Relaxed structures from a DFT study of the fcc Cu(111) / fcc Rh(111) junction

They can include metastable forms and reference structures, such as a clean host or a free molecule. Learned potentials proposed many of the starting structures, and made any amorphous part.

The stack (Cu65Rh60), relaxed in r2SCAN under constraints:
125
Lattice="9.2129 0 0 -4.6064 7.9786 0 0 0 33" pbc="T T F"
Cu 5.315 0.205 6.5
Cu 2.835 0.818 6.5
Cu 0.354 1.432 6.5
Cu 7.087 2.046 6.5
Cu 4.606 2.66 6.5
Cu 2.126 3.273 6.5
Cu -0.354 3.887 6.5
Cu 6.378 4.501 6.5
Cu 3.898 5.114 6.5
Cu 1.417 5.728 6.5
Cu -1.063 6.342 6.5
Cu -3.543 6.956 6.5
Cu 3.189 7.569 6.5
Cu 1.417 0.409 8.549
Cu 8.15 1.023 8.549
Cu 5.669 1.637 8.549
Cu 3.189 2.25 8.549
Cu 0.709 2.864 8.549
Cu -1.772 3.478 8.549
Cu 4.961 4.092 8.549
Cu 2.48 4.705 8.549
Cu 0 5.319 8.549
Cu -2.48 5.933 8.549
Cu 4.252 6.547 8.549
Cu 1.772 7.16 8.549
Cu -0.709 7.774 8.549
Cu 0.01 0.015 10.597
Cu 6.74 0.624 10.577
Cu 4.247 1.232 10.573
Cu 1.775 1.854 10.587
Cu -0.699 2.463 10.589
Cu 6.018 3.082 10.584
Cu 3.537 3.704 10.589
Cu 1.061 4.314 10.601
Cu -1.424 4.906 10.595
Cu 5.299 5.533 10.593
Cu 2.823 6.153 10.604
Cu 0.347 6.755 10.592
Cu -2.133 7.352 10.586
Cu 5.333 0.221 12.592
Cu 2.829 0.774 12.587
Cu 7.102 2.078 12.603
Cu 4.591 2.678 12.605
Cu 2.133 3.294 12.64
Cu 6.345 4.521 12.634
Cu -1.058 6.316 12.646
Cu 3.211 7.605 12.633
Cu 0.388 1.452 12.652
Cu -0.345 3.898 12.65
Cu 3.87 5.144 12.662
Cu 1.419 5.746 12.678
Cu -3.548 6.958 12.663
Cu -0.641 7.772 14.628
Cu 8.186 1.111 14.68
Rh 5.714 1.685 14.712
Rh 3.178 2.198 14.692
Cu -1.833 3.552 14.664
Cu 4.891 4.113 14.711
Cu 1.798 7.226 14.662
Cu 1.439 0.407 14.772
Rh 0.688 2.902 14.816
Cu 2.492 4.703 14.812
Rh -2.481 5.95 14.834
Rh 4.197 6.601 14.829
Rh 0.022 5.356 14.862
Rh 7.865 0.128 16.959
Rh 3.247 0.242 16.969
Cu 1.012 1.571 16.983
Rh -1.253 2.781 16.954
Rh 3.353 2.945 17.037
Cu 1.024 4.23 17.016
Cu 5.707 4.204 16.976
Cu 3.307 5.504 17.015
Rh -3.634 6.894 16.993
Rh 0.921 6.867 16.97
Cu 5.591 1.556 17.115
Cu -1.308 5.482 17.058
Rh 0.222 0.22 19.154
Rh 4.819 0.207 19.169
Rh 7.141 1.545 19.166
Rh 2.532 1.568 19.155
Rh 0.221 2.875 19.169
Rh 4.832 2.892 19.185
Rh -2.061 4.181 19.167
Rh 2.534 4.209 19.184
Rh 0.226 5.536 19.184
Rh 4.843 5.542 19.159
Rh -2.085 6.86 19.161
Rh 2.506 6.852 19.161
Rh 1.755 0.219 21.365
Rh 6.36 0.216 21.377
Rh -0.549 1.551 21.382
Rh 4.061 1.553 21.383
Rh 1.76 2.881 21.375
Rh 6.37 2.881 21.383
Rh -0.541 4.205 21.383
Rh 4.068 4.211 21.383
Rh -2.844 5.537 21.369
Rh 1.759 5.541 21.384
Rh -0.543 6.869 21.388
Rh 4.064 6.869 21.375
Rh 3.295 0.218 23.56
Rh 7.901 0.218 23.56
Rh 0.991 1.548 23.56
Rh 5.598 1.548 23.56
Rh -1.312 2.878 23.56
Rh 3.295 2.878 23.56
Rh 0.991 4.207 23.56
Rh 5.598 4.207 23.56
Rh -1.312 5.537 23.56
Rh 3.295 5.537 23.56
Rh -3.615 6.867 23.56
Rh 0.991 6.867 23.56
Rh 0.224 0.218 25.767
Rh 4.83 0.218 25.767
Rh 2.527 1.548 25.767
Rh 7.133 1.548 25.767
Rh 0.224 2.878 25.767
Rh 4.83 2.878 25.767
Rh -2.08 4.207 25.767
Rh 2.527 4.207 25.767
Rh 0.224 5.537 25.767
Rh 4.83 5.537 25.767
Rh -2.08 6.867 25.767
Rh 2.527 6.867 25.767

The stack (Cu65Rh60), relaxed in r2SCAN under constraints:
125
Lattice="9.2129 0 0 -4.6064 7.9786 0 0 0 33" pbc="T T F"
Cu 5.315 0.205 6.5
Cu 2.835 0.818 6.5
Cu 0.354 1.432 6.5
Cu 7.087 2.046 6.5
Cu 4.606 2.66 6.5
Cu 2.126 3.273 6.5
Cu -0.354 3.887 6.5
Cu 6.378 4.501 6.5
Cu 3.898 5.114 6.5
Cu 1.417 5.728 6.5
Cu -1.063 6.342 6.5
Cu -3.543 6.956 6.5
Cu 3.189 7.569 6.5
Cu 1.417 0.409 8.549
Cu 8.15 1.023 8.549
Cu 5.669 1.637 8.549
Cu 3.189 2.25 8.549
Cu 0.709 2.864 8.549
Cu -1.772 3.478 8.549
Cu 4.961 4.092 8.549
Cu 2.48 4.705 8.549
Cu 0 5.319 8.549
Cu -2.48 5.933 8.549
Cu 4.252 6.547 8.549
Cu 1.772 7.16 8.549
Cu -0.709 7.774 8.549
Cu 0.016 0.009 10.582
Cu 6.737 0.629 10.581
Cu 4.249 1.234 10.58
Cu 1.776 1.848 10.595
Cu -0.698 2.457 10.602
Cu 6.014 3.078 10.597
Cu 3.524 3.703 10.594
Cu 1.049 4.307 10.607
Cu -1.429 4.898 10.601
Cu 5.305 5.527 10.597
Cu 2.823 6.149 10.588
Cu 0.344 6.749 10.585
Cu -2.126 7.36 10.586
Cu 5.328 0.201 12.594
Cu 2.835 0.779 12.616
Cu 7.104 2.074 12.63
Cu 4.556 2.686 12.611
Cu 3.876 5.138 12.646
Cu 1.41 5.74 12.649
Cu -1.069 6.309 12.633
Cu -3.524 6.956 12.649
Cu 3.236 7.602 12.596
Cu 0.384 1.417 12.659
Cu 2.098 3.282 12.657
Cu -0.366 3.887 12.68
Cu 6.342 4.516 12.663
Cu -0.678 7.691 14.636
Cu 8.199 1.108 14.745
Rh 5.653 1.685 14.689
Rh 3.161 2.162 14.748
Cu 2.464 4.691 14.734
Cu 0.05 5.364 14.742
Rh 1.853 7.239 14.72
Cu 1.45 0.366 14.811
Rh 0.68 2.888 14.83
Rh -1.856 3.586 14.827
Cu 4.839 4.139 14.751
Cu -2.471 5.985 14.764
Rh 4.276 6.597 14.786
Cu 7.998 0.103 16.974
Rh 3.308 0.251 16.977
Cu 1.057 1.499 17.005
Cu -1.147 2.699 17.035
Cu 5.755 4.139 16.995
Rh 1.104 4.168 16.997
Rh -1.257 5.433 16.964
Rh 3.43 5.473 16.985
Cu -3.532 6.831 16.973
Rh 0.967 6.813 16.981
Rh 5.709 1.488 17.094
Cu 3.436 2.898 17.072
Rh -2.016 6.804 19.138
Rh 2.601 6.79 19.139
Rh 0.295 0.157 19.163
Rh 4.891 0.151 19.16
Rh 2.599 1.485 19.188
Rh 7.225 1.478 19.184
Rh 0.309 2.813 19.186
Rh 4.924 2.812 19.19
Rh -2.005 4.144 19.169
Rh 2.604 4.138 19.181
Rh 0.286 5.457 19.169
Rh 4.903 5.469 19.156
Rh 6.439 0.147 21.375
Rh 1.829 0.151 21.38
Rh -0.466 1.478 21.377
Rh 4.137 1.481 21.388
Rh 1.831 2.804 21.392
Rh 6.444 2.811 21.388
Rh -0.473 4.141 21.391
Rh 4.136 4.144 21.38
Rh -2.777 5.471 21.369
Rh 1.832 5.469 21.382
Rh -0.477 6.797 21.38
Rh 4.131 6.799 21.372
Rh 3.368 0.152 23.563
Rh 7.974 0.152 23.563
Rh 1.064 1.482 23.563
Rh 5.671 1.482 23.563
Rh -1.239 2.812 23.563
Rh 3.368 2.812 23.563
Rh 1.064 4.141 23.563
Rh 5.671 4.141 23.563
Rh -1.239 5.471 23.563
Rh 3.368 5.471 23.563
Rh -3.542 6.801 23.563
Rh 1.064 6.801 23.563
Rh 0.297 0.152 25.77
Rh 4.903 0.152 25.77
Rh 2.6 1.482 25.77
Rh 7.206 1.482 25.77
Rh 0.297 2.812 25.77
Rh 4.903 2.812 25.77
Rh -2.007 4.141 25.77
Rh 2.6 4.141 25.77
Rh 0.297 5.471 25.77
Rh 4.903 5.471 25.77
Rh -2.007 6.801 25.77
Rh 2.6 6.801 25.77

The stack (Cu65Rh60), relaxed in r2SCAN under constraints:
125
Lattice="9.2129 0 0 -4.6064 7.9786 0 0 0 33" pbc="T T F"
Cu 5.315 0.205 6.5
Cu 2.835 0.818 6.5
Cu 0.354 1.432 6.5
Cu 7.087 2.046 6.5
Cu 4.606 2.66 6.5
Cu 2.126 3.273 6.5
Cu -0.354 3.887 6.5
Cu 6.378 4.501 6.5
Cu 3.898 5.114 6.5
Cu 1.417 5.728 6.5
Cu -1.063 6.342 6.5
Cu -3.543 6.956 6.5
Cu 3.189 7.569 6.5
Cu 1.417 0.409 8.549
Cu 8.15 1.023 8.549
Cu 5.669 1.637 8.549
Cu 3.189 2.25 8.549
Cu 0.709 2.864 8.549
Cu -1.772 3.478 8.549
Cu 4.961 4.092 8.549
Cu 2.48 4.705 8.549
Cu 0 5.319 8.549
Cu -2.48 5.933 8.549
Cu 4.252 6.547 8.549
Cu 1.772 7.16 8.549
Cu -0.709 7.774 8.549
Cu 0.005 0.013 10.598
Cu 6.73 0.62 10.579
Cu 4.248 1.214 10.571
Cu 1.787 1.848 10.591
Cu -0.683 2.465 10.581
Cu 6.021 3.075 10.575
Cu 3.538 3.694 10.588
Cu 1.071 4.304 10.608
Cu -1.418 4.898 10.598
Cu 5.302 5.536 10.595
Cu 2.821 6.16 10.605
Cu 0.341 6.734 10.595
Cu -2.134 7.357 10.601
Cu 5.319 0.163 12.595
Cu 2.829 0.801 12.63
Cu 0.403 1.456 12.644
Cu 7.137 2.079 12.571
Cu 4.597 2.638 12.579
Cu 6.357 4.513 12.621
Cu 3.859 5.137 12.633
Cu 2.144 3.271 12.671
Cu -0.322 3.894 12.665
Cu 1.408 5.723 12.688
Cu -1.091 6.305 12.661
Cu -3.57 6.966 12.665
Cu 3.21 7.601 12.655
Rh 5.731 1.656 14.639
Cu 4.871 4.053 14.579
Cu -1.768 3.564 14.667
Rh -0.705 7.708 14.746
Cu 1.38 0.401 14.779
Rh 8.231 1.148 14.772
Rh 3.166 2.193 14.805
Cu 0.721 2.949 14.808
Cu 2.454 4.649 14.765
Cu -0.007 5.3 14.815
Rh -2.583 5.899 14.821
Cu 4.223 6.487 14.763
Rh 1.831 7.154 14.809
Cu -4.043 7.101 16.944
Rh 2.773 0.442 16.985
Rh 7.367 0.392 17.029
Cu 0.491 1.723 16.964
Rh 5.043 1.802 17.015
Cu -1.734 3.012 16.994
Cu 2.731 3.165 17.031
Cu 0.526 4.328 17.002
Rh 5.187 4.452 16.974
Rh 2.834 5.774 16.987
Rh 0.462 7.026 17.006
Cu -1.689 5.625 17.074
Rh 4.352 5.738 19.148
Rh 4.324 0.42 19.152
Rh 8.929 0.416 19.154
Rh 6.64 1.746 19.156
Rh 2.018 1.752 19.16
Rh -0.265 3.081 19.169
Rh 4.341 3.098 19.164
Rh 2.039 4.408 19.182
Rh 6.647 4.401 19.18
Rh -0.26 5.73 19.194
Rh -2.584 7.083 19.16
Rh 2.029 7.05 19.192
Rh 1.263 0.421 21.372
Rh 5.869 0.415 21.377
Rh 3.563 1.747 21.378
Rh 8.174 1.744 21.378
Rh 1.26 3.079 21.379
Rh 5.871 3.077 21.38
Rh -1.04 4.404 21.375
Rh 3.571 4.409 21.381
Rh 1.259 5.728 21.401
Rh 5.875 5.735 21.382
Rh -1.045 7.066 21.381
Rh 3.571 7.064 21.38
Rh 2.8 0.417 23.563
Rh 7.406 0.417 23.563
Rh 0.496 1.747 23.563
Rh 5.103 1.747 23.563
Rh 2.8 3.077 23.563
Rh 7.406 3.077 23.563
Rh 0.496 4.407 23.563
Rh 5.103 4.407 23.563
Rh -1.807 5.736 23.563
Rh 2.8 5.736 23.563
Rh 0.496 7.066 23.563
Rh 5.103 7.066 23.563
Rh 4.335 0.417 25.77
Rh 8.942 0.417 25.77
Rh 2.032 1.747 25.77
Rh 6.638 1.747 25.77
Rh -0.271 3.077 25.77
Rh 4.335 3.077 25.77
Rh 2.032 4.407 25.77
Rh 6.638 4.407 25.77
Rh -0.271 5.736 25.77
Rh 4.335 5.736 25.77
Rh -2.575 7.066 25.77
Rh 2.032 7.066 25.77

One of the parted halves (Rh60), relaxed in r2SCAN with the first 24 atoms held:
60
Lattice="9.2129 0 0 -4.6064 7.9786 0 0 0 33" pbc="T T F"
Rh 2.8 0.417 23.563
Rh 7.406 0.417 23.563
Rh 0.496 1.747 23.563
Rh 5.103 1.747 23.563
Rh 2.8 3.077 23.563
Rh 7.406 3.077 23.563
Rh 0.496 4.407 23.563
Rh 5.103 4.407 23.563
Rh -1.807 5.736 23.563
Rh 2.8 5.736 23.563
Rh 0.496 7.066 23.563
Rh 5.103 7.066 23.563
Rh 4.335 0.417 25.77
Rh 8.942 0.417 25.77
Rh 2.032 1.747 25.77
Rh 6.638 1.747 25.77
Rh -0.271 3.077 25.77
Rh 4.335 3.077 25.77
Rh 2.032 4.407 25.77
Rh 6.638 4.407 25.77
Rh -0.271 5.736 25.77
Rh 4.335 5.736 25.77
Rh -2.575 7.066 25.77
Rh 2.032 7.066 25.77
Rh 2.802 0.423 16.993
Rh 7.408 0.422 16.992
Rh 0.501 1.751 16.992
Rh 5.107 1.751 16.992
Rh 2.803 3.081 16.991
Rh 7.409 3.08 16.992
Rh 0.499 4.411 16.992
Rh 5.106 4.411 16.992
Rh -1.802 5.74 16.994
Rh 2.803 5.741 16.992
Rh 0.5 7.07 16.992
Rh 5.106 7.07 16.993
Rh 4.337 0.42 19.159
Rh 8.943 0.419 19.161
Rh 2.034 1.75 19.158
Rh 6.641 1.75 19.158
Rh -0.27 3.08 19.16
Rh 4.336 3.08 19.161
Rh 2.033 4.409 19.159
Rh 6.64 4.409 19.16
Rh -0.269 5.739 19.16
Rh 4.337 5.739 19.159
Rh -2.573 7.068 19.162
Rh 2.033 7.069 19.16
Rh 1.265 0.419 21.364
Rh 5.871 0.419 21.364
Rh 3.568 1.749 21.364
Rh 8.175 1.748 21.364
Rh 1.265 3.078 21.363
Rh 5.871 3.078 21.363
Rh -1.038 4.409 21.364
Rh 3.568 4.408 21.364
Rh 1.265 5.738 21.363
Rh 5.871 5.738 21.365
Rh -1.039 7.067 21.364
Rh 3.568 7.067 21.364
